Relaxed crystal structures

Ni7B3 (P63mc), relaxed in r2SCAN:
{"group": "P6_3mc", "cell": {"a": 6.914, "c": 4.32}, "sites": [["Ni", "2b", "1/3", "2/3", 0], ["Ni", "6c", 0.1238, 0.8762, 0.1956], ["Ni", "6c", 0.4562, 0.5438, 0.5019], ["B", "6c", 0.189, 0.811, 0.7739]]}

Ni7B3 (P63mc), relaxed in PBEsol:
{"group": "P6_3mc", "cell": {"a": 6.903, "c": 4.303}, "sites": [["Ni", "2b", "1/3", "2/3", 0], ["Ni", "6c", 0.1235, 0.8765, 0.196], ["Ni", "6c", 0.4562, 0.5438, 0.4993], ["B", "6c", 0.1891, 0.8109, 0.7726]]}

Ti3Ru4B3 (P63mc), relaxed in PBEsol:
{"group": "P6_3mc", "cell": {"a": 7.415, "c": 4.941}, "sites": [["Ru", "2b", "1/3", "2/3", 0], ["Ru", "6c", 0.122, 0.878, 0.2206], ["Ti", "6c", 0.4635, 0.5365, 0.5084], ["B", "6c", 0.1843, 0.8157, 0.8291]]}

Ta4Ru3B3 (P63mc), relaxed in PBEsol:
{"group": "P6_3mc", "cell": {"a": 7.867, "c": 4.773}, "sites": [["Ta", "2b", "1/3", "2/3", 0], ["Ta", "6c", 0.1341, 0.8659, 0.1987], ["Ru", "6c", 0.4518, 0.5482, 0.4907], ["B", "6c", 0.1898, 0.8102, 0.7375]]}

TiNi6B3 (P63mc), relaxed in r2SCAN:
{"group": "P6_3mc", "cell": {"a": 7.156, "c": 4.301}, "sites": [["Ti", "2b", "1/3", "2/3", 0], ["Ni", "6c", 0.1324, 0.8676, 0.1592], ["Ni", "6c", 0.456, 0.544, 0.4878], ["B", "6c", 0.1773, 0.8227, 0.6934]]}

TiRh6B3 (P63mc), relaxed in PBEsol:
{"group": "P6_3mc", "cell": {"a": 7.5, "c": 4.751}, "sites": [["Ti", "2b", "1/3", "2/3", 0], ["Rh", "6c", 0.1324, 0.8676, 0.1176], ["Rh", "6c", 0.4559, 0.5441, 0.4748], ["B", "6c", 0.182, 0.818, 0.6997]]}

TiRh6B3 (P63mc), relaxed in r2SCAN:
{"group": "P6_3mc", "cell": {"a": 7.551, "c": 4.775}, "sites": [["Ti", "2b", "1/3", "2/3", 0], ["Rh", "6c", 0.1339, 0.8661, 0.1126], ["Rh", "6c", 0.4552, 0.5448, 0.4761], ["B", "6c", 0.181, 0.819, 0.6958]]}

HfRh6B3 (P63mc), relaxed in r2SCAN:
{"group": "P6_3mc", "cell": {"a": 7.703, "c": 4.76}, "sites": [["Hf", "2b", "1/3", "2/3", 0], ["Rh", "6c", 0.1338, 0.8662, 0.114], ["Rh", "6c", 0.4543, 0.5457, 0.4836], ["B", "6c", 0.177, 0.823, 0.6842]]}

TaRh6B3 (P63mc), relaxed in r2SCAN:
{"group": "P6_3mc", "cell": {"a": 7.636, "c": 4.752}, "sites": [["Ta", "2b", "1/3", "2/3", 0], ["Rh", "6c", 0.1363, 0.8637, 0.1231], ["Rh", "6c", 0.4551, 0.5449, 0.4846], ["B", "6c", 0.1783, 0.8217, 0.6953]]}

Re7B3 (P63mc), relaxed in PBEsol:
{"group": "P6_3mc", "cell": {"a": 7.478, "c": 4.878}, "sites": [["Re", "2b", "1/3", "2/3", 0], ["Re", "6c", 0.1227, 0.8773, 0.1646], ["Re", "6c", 0.4544, 0.5456, 0.4615], ["B", "6c", 0.19, 0.81, 0.7529]]}

V3Re4B3 (P63mc), relaxed in r2SCAN:
{"group": "P6_3mc", "cell": {"a": 7.558, "c": 4.602}, "sites": [["Re", "2b", "1/3", "2/3", 0], ["Re", "6c", 0.1255, 0.8745, 0.2093], ["V", "6c", 0.4571, 0.5429, 0.4772], ["B", "6c", 0.1901, 0.8099, 0.7639]]}

ScNi3Rh3B3 (P63mc), relaxed in r2SCAN:
{"group": "P6_3mc", "cell": {"a": 7.638, "c": 4.358}, "sites": [["Sc", "2b", "1/3", "2/3", 0], ["Rh", "6c", 0.1374, 0.8626, 0.1358], ["Ni", "6c", 0.4524, 0.5476, 0.49], ["B", "6c", 0.1778, 0.8222, 0.6483]]}

HfNi3Rh3B3 (P63mc), relaxed in r2SCAN:
{"group": "P6_3mc", "cell": {"a": 7.633, "c": 4.405}, "sites": [["Hf", "2b", "1/3", "2/3", 0], ["Rh", "6c", 0.1376, 0.8624, 0.1465], ["Ni", "6c", 0.4529, 0.5471, 0.4957], ["B", "6c", 0.1775, 0.8225, 0.6583]]}

TiNi3Rh3B3 (P63mc), relaxed in r2SCAN:
{"group": "P6_3mc", "cell": {"a": 7.51, "c": 4.377}, "sites": [["Ti", "2b", "1/3", "2/3", 0], ["Rh", "6c", 0.14, 0.86, 0.1488], ["Ni", "6c", 0.4527, 0.5473, 0.4946], ["B", "6c", 0.1801, 0.8199, 0.6737]]}
